Relaxed crystal structures

Ta2S3 (P63/mmc), relaxed in r2SCAN:
{"group": "P6_3/mmc", "cell": {"a": 3.291, "c": 19.581}, "sites": [["Ta", "4f", "1/3", "2/3", 0.1654], ["S", "2d", "1/3", "2/3", 0.75], ["S", "4f", "1/3", "2/3", 0.5858]]}

Nb2S3 (P63/mmc), relaxed in r2SCAN:
{"group": "P6_3/mmc", "cell": {"a": 3.31, "c": 19.526}, "sites": [["Nb", "4f", "1/3", "2/3", 0.1649], ["S", "2d", "1/3", "2/3", 0.75], ["S", "4f", "1/3", "2/3", 0.585]]}

Nb2S3 (P-6m2), relaxed in r2SCAN:
{"group": "P-6m2", "cell": {"a": 3.328, "c": 19.251}, "sites": [["Nb", "1a", 0, 0, 0], ["Nb", "2g", 0, 0, 0.1706], ["Nb", "1b", 0, 0, 0.5], ["S", "2h", "1/3", "2/3", 0.085], ["S", "2h", "1/3", "2/3", 0.2512], ["S", "2i", "2/3", "1/3", 0.4188]]}

Ti2S3 (P63/mmc), relaxed in r2SCAN:
{"group": "P6_3/mmc", "cell": {"a": 3.439, "c": 18.056}, "sites": [["Ti", "4e", 0, 0, 0.1599], ["S", "2c", "1/3", "2/3", 0.25], ["S", "4f", "1/3", "2/3", 0.5865]]}

Tl2S3 (P3m1), relaxed in r2SCAN:
{"group": "P3m1", "cell": {"a": 4.01, "c": 9.468}, "sites": [["S", "1a", 0, 0, 0], ["Tl", "1b", "1/3", "2/3", 0.122], ["S", "1b", "1/3", "2/3", 0.384], ["Tl", "1a", 0, 0, 0.5552], ["S", "1c", "2/3", "1/3", 0.6887]]}

Cu2S3 (P3m1), relaxed in r2SCAN:
{"group": "P3m1", "cell": {"a": 3.619, "c": 7.537}, "sites": [["S", "1a", 0, 0, 0], ["Cu", "1b", "1/3", "2/3", 0.1155], ["S", "1b", "1/3", "2/3", 0.4058], ["Cu", "1c", "2/3", "1/3", 0.5526], ["S", "1a", 0, 0, 0.7271]]}

Cu2S3 (P-3m1), relaxed in r2SCAN:
{"group": "P-3m1", "cell": {"a": 3.571, "c": 14.799}, "sites": [["S", "2c", 0, 0, 0.0704], ["Cu", "2d", "1/3", "2/3", 0.129], ["S", "2d", "1/3", "2/3", 0.2765], ["Cu", "2c", 0, 0, 0.3525], ["S", "2d", "2/3", "1/3", 0.441]]}

Nb2S3 (P-31m), relaxed in r2SCAN:
{"group": "P-31m", "cell": {"a": 5.732, "c": 12.769}, "sites": [["Nb", "2c", "1/3", "2/3", 0], ["Nb", "2e", 0, 0, 0.2561], ["Nb", "4h", "1/3", "2/3", 0.2548], ["S", "6k", 0.3242, 0, 0.1263], ["S", "6k", 0.3361, 0, 0.3767]]}

Nb2S3 (Pnma), relaxed in r2SCAN:
{"group": "Pnma", "cell": {"a": 38.182, "b": 3.31, "c": 5.827}, "sites": [["Nb", "4c", 0.2497, 0.25, 0.2244], ["Nb", "4c", 0.335, 0.25, 0.2364], ["Nb", "4c", 0.4188, 0.25, 0.2444], ["Nb", "4c", 0.0819, 0.25, 0.2543], ["S", "4c", 0.291, 0.25, 0.5594], ["S", "4c", 0.2076, 0.25, 0.5523], ["S", "4c", 0.3767, 0.25, 0.9148], ["S", "4c", 0.124, 0.25, 0.9209], ["S", "4c", 0.4594, 0.25, 0.9164], ["S", "4c", 0.0413, 0.25, 0.9169]]}

Nb2S3 (Pc), relaxed in r2SCAN:
{"group": "Pc", "cell": {"a": 19.213, "b": 6.687, "c": 5.735, "beta": 95.7}, "sites": [["Nb", "2a", 0.4989, 0.1208, -0.0004], ["Nb", "2a", 0.5, 0.6208, 0], ["Nb", "2a", 0.6685, 0.1117, 0.0512], ["Nb", "2a", 0.3303, 0.6117, 0.9386], ["Nb", "2a", 0.8366, 0.1241, 0.1047], ["Nb", "2a", 0.835, 0.6198, 0.098], ["Nb", "2a", 0.1639, 0.1199, 0.8745], ["Nb", "2a", 0.1623, 0.6241, 0.8801], ["S", "2a", 0.584, 0.1355, 0.3655], ["S", "2a", 0.5822, 0.6291, 0.359], ["S", "2a", 0.4167, 0.1291, 0.3039], ["S", "2a", 0.4149, 0.6354, 0.3091], ["S", "2a", 0.7515, 0.1337, 0.7377], ["S", "2a", 0.7513, 0.6291, 0.7394], ["S", "2a", 0.2476, 0.1291, 0.5715], ["S", "2a", 0.2473, 0.6337, 0.5697], ["S", "2a", 0.9165, 0.1271, 0.7948], ["S", "2a", 0.9172, 0.6255, 0.7947], ["S", "2a", 0.0817, 0.1255, 0.5165], ["S", "2a", 0.0823, 0.6272, 0.517]]}

Nb2S3 (P-31m), relaxed in PBEsol:
{"group": "P-31m", "cell": {"a": 5.652, "c": 12.466}, "sites": [["Nb", "2c", "1/3", "2/3", 0], ["Nb", "2e", 0, 0, 0.261], ["Nb", "4h", "1/3", "2/3", 0.2589], ["S", "6k", 0.3225, 0, 0.1283], ["S", "6k", 0.3369, 0, 0.3847]]}

Nb2S3 (P6322), relaxed in r2SCAN:
{"group": "P6_322", "cell": {"a": 5.811, "c": 12.706}, "sites": [["Nb", "2a", 0, 0, 0], ["Nb", "2c", "1/3", "2/3", 0.25], ["Nb", "4f", "1/3", "2/3", 0.5018], ["S", "12i", 0.001, 0.3327, 0.3767]]}
